Relaxed structures: Ir(001) on Sb2O3(100) (valentinite structure)

The metal film is strained to fit the substrate, and the learned potential PET-MAD placed it. DFT then relaxed the substrate's upper half and the film's two nearest planes, with the rest of the film rigid.

The substrate's slab alone (48 O and 32 Sb atoms), relaxed in r2SCAN+rVV10:
80
Lattice="0 5.3895 0 -24.7332 0 0 0 0 28.1298" pbc="T T F"
Sb -23.117 0.977 5.501
Sb -10.75 0.977 5.501
Sb -20.172 3.672 5.5
Sb -7.805 3.672 5.5
O -19.229 1.998 6.046
O -6.862 1.998 6.046
O -24.06 4.693 6.047
O -11.693 4.693 6.047
O -21.497 0.167 6.309
O -9.131 0.167 6.309
O -21.792 2.862 6.309
O -9.425 2.862 6.309
O -24.001 1.888 7.042
O -11.635 1.888 7.042
O -19.285 4.584 7.039
O -6.919 4.584 7.039
Sb -20.017 0.999 7.525
Sb -7.651 0.999 7.525
Sb -23.271 3.694 7.527
Sb -10.904 3.694 7.527
Sb -13.944 1.716 7.853
Sb -1.578 1.716 7.853
Sb -16.975 4.412 7.855
Sb -4.608 4.412 7.855
O -17.837 0.794 8.401
O -5.47 0.794 8.401
O -13.083 3.489 8.399
O -0.717 3.489 8.399
O -15.448 2.593 8.913
O -3.081 2.593 8.913
O -15.473 5.287 8.916
O -3.106 5.287 8.916
O -13.091 0.786 9.392
O -0.725 0.786 9.392
O -17.828 3.481 9.393
O -5.461 3.481 9.393
Sb -16.975 1.731 9.948
Sb -4.608 1.731 9.948
Sb -13.942 4.426 9.948
Sb -1.575 4.426 9.948
Sb -23.115 0.967 10.378
Sb -10.748 0.967 10.378
Sb -20.171 3.659 10.38
Sb -7.805 3.659 10.38
O -19.285 1.918 10.925
O -6.919 1.918 10.925
O -24.002 4.613 10.921
O -11.635 4.613 10.921
O -21.596 0.095 11.398
O -9.229 0.095 11.398
O -21.692 2.79 11.396
O -9.326 2.79 11.396
O -24.023 1.887 11.918
O -11.656 1.887 11.918
O -19.266 4.579 11.922
O -6.899 4.579 11.922
Sb -20.093 0.972 12.476
Sb -7.726 0.972 12.475
Sb -23.193 3.668 12.472
Sb -10.826 3.668 12.472
Sb -13.827 1.678 12.742
Sb -1.46 1.678 12.742
Sb -17.094 4.371 12.743
Sb -4.728 4.371 12.743
O -17.817 0.791 13.238
O -5.45 0.791 13.238
O -13.106 3.489 13.235
O -0.74 3.489 13.235
O -15.306 2.514 13.966
O -2.94 2.514 13.966
O -15.616 5.209 13.968
O -3.25 5.209 13.968
O -13.051 0.675 14.227
O -0.684 0.675 14.227
O -17.871 3.368 14.229
O -5.504 3.368 14.229
Sb -16.921 1.7 14.778
Sb -4.554 1.7 14.778
Sb -14 4.396 14.777
Sb -1.634 4.396 14.777

The strained film alone (72 Ir atoms), relaxed in r2SCAN+rVV10:
72
Lattice="0 5.3895 0 -24.7332 0 0 0 0 28.1298" pbc="T T F"
Ir -23.012 0.609 16.777
Ir -20.264 0.609 16.777
Ir -17.515 0.609 16.777
Ir -14.767 0.609 16.777
Ir -12.019 0.609 16.777
Ir -9.271 0.609 16.777
Ir -6.523 0.609 16.777
Ir -3.775 0.609 16.777
Ir -1.027 0.609 16.777
Ir -23.012 3.304 16.777
Ir -20.264 3.304 16.777
Ir -17.515 3.304 16.777
Ir -14.767 3.304 16.777
Ir -12.019 3.304 16.777
Ir -9.271 3.304 16.777
Ir -6.523 3.304 16.777
Ir -3.775 3.304 16.777
Ir -1.027 3.304 16.777
Ir -24.385 1.956 18.591
Ir -21.637 1.956 18.591
Ir -18.889 1.956 18.591
Ir -16.14 1.956 18.591
Ir -13.392 1.956 18.591
Ir -10.644 1.956 18.591
Ir -7.896 1.956 18.591
Ir -5.148 1.956 18.591
Ir -2.4 1.956 18.591
Ir -24.385 4.651 18.591
Ir -21.637 4.651 18.591
Ir -18.889 4.651 18.591
Ir -16.14 4.651 18.591
Ir -13.392 4.651 18.591
Ir -10.644 4.651 18.591
Ir -7.896 4.651 18.591
Ir -5.148 4.651 18.591
Ir -2.4 4.651 18.591
Ir -23.011 0.61 20.522
Ir -20.262 0.61 20.522
Ir -17.514 0.61 20.522
Ir -14.766 0.61 20.522
Ir -12.018 0.61 20.522
Ir -9.27 0.61 20.522
Ir -6.522 0.61 20.522
Ir -3.774 0.61 20.522
Ir -1.026 0.61 20.522
Ir -23.011 3.305 20.522
Ir -20.262 3.305 20.522
Ir -17.514 3.305 20.522
Ir -14.766 3.305 20.522
Ir -12.018 3.305 20.522
Ir -9.27 3.305 20.522
Ir -6.522 3.305 20.522
Ir -3.774 3.305 20.522
Ir -1.026 3.305 20.522
Ir -24.385 1.957 22.439
Ir -21.636 1.957 22.439
Ir -18.888 1.957 22.439
Ir -16.14 1.957 22.439
Ir -13.392 1.957 22.439
Ir -10.644 1.957 22.439
Ir -7.896 1.957 22.439
Ir -5.148 1.957 22.439
Ir -2.4 1.957 22.439
Ir -24.385 4.652 22.439
Ir -21.636 4.652 22.439
Ir -18.888 4.652 22.439
Ir -16.14 4.652 22.439
Ir -13.392 4.652 22.439
Ir -10.644 4.652 22.439
Ir -7.896 4.652 22.439
Ir -5.148 4.652 22.439
Ir -2.4 4.652 22.439
